Crystal record: Sr2Ag2HfSe5 (C2/m)

Sr2Ag2HfSe5 was built from Sr2Cu2HfSe5 (C2/m; itself a constructed crystal) by replacing Cu by Ag.

How was it computed?
PBEsol: plane-wave DFT (our DFT code), gave the structure
HSE06: hybrid DFT (our DFT code), relaxed for itself
PET-MAD-S 1.6: machine-learned potential, relaxed for itself

Computing times, on virtual CPUs of a shared AMD EPYC server
Method | k-points | One run
PBEsol (our DFT code) | 7×7×7 | 2.6 min on 1 CPU
r2SCAN (our DFT code) | 7×7×7 | 77 s on 2 CPUs
HSE06 (our DFT code) | 4×4×4 | 91 s on 4 CPUs
Hartree-Fock (VASP) | 4×4×4 | not given
HSE06 (VASP) | 4×4×4 | not given
PET-MAD-S 1.6 | n/a | under 1 s on 1 CPU
One run is the wall time to compute the 10-atom cell from scratch, at fixed geometry with those k-points, plus any analysis of its bands, orbitals and charges, which differs between methods. Semilocal runs correct the energies, forces and stresses of HSE06 (our DFT code) for a coarse k-mesh, and a single run's time leaves them out.

An atom moved by 1.5 Å as the cell relaxed, so its bonds may not be those that it was built with. The HSE06 k-mesh is coarse, which can put its gap about 0.1 eV off.

Where are the atoms?
The crystal is monoclinic (C2/m). Its primitive cell in POSCAR format:
Sr2Ag2HfSe5
1.0
0 -4.0045 0
-6.5653 2.0023 0.3672
-1.976 2.0023 -9.1152
Ag Se Sr Hf
2 5 2 1
Direct
0.6608 0.8964 0.4251
0.3392 0.1036 0.5749
0.5 0.5 0.5
0.8307 0.932 0.7294
0.1693 0.068 0.2706
0.6125 0.2776 0.9473
0.3875 0.7224 0.0527
0.8489 0.4361 0.2618
0.1511 0.5639 0.7382
0 0 0

What is known of its stability?
At 0 K, PBEsol finds no imaginary vibration at the zone centre.

What does the calculation predict?
Property | PBEsol | HSE06 | PET-MAD-S 1.6
Band gap (eV) | 0.11 | 1.05 | n/a
Formation energy (eV/atom) | −1.215 | −1.386 | −1.432
Volume per atom (Å³) | 24.26 | 25.36 | 25.28
Bulk modulus (GPa) | 61 | n/a | 57
Harmonic-mean electron mass (m_e) | n/a | 0.407 | n/a

Hartree-Fock typically makes a semiconductor's gap 5.9 eV too wide. Hartree-Fock in the program VASP disagrees on the band gap, giving 6.73 eV.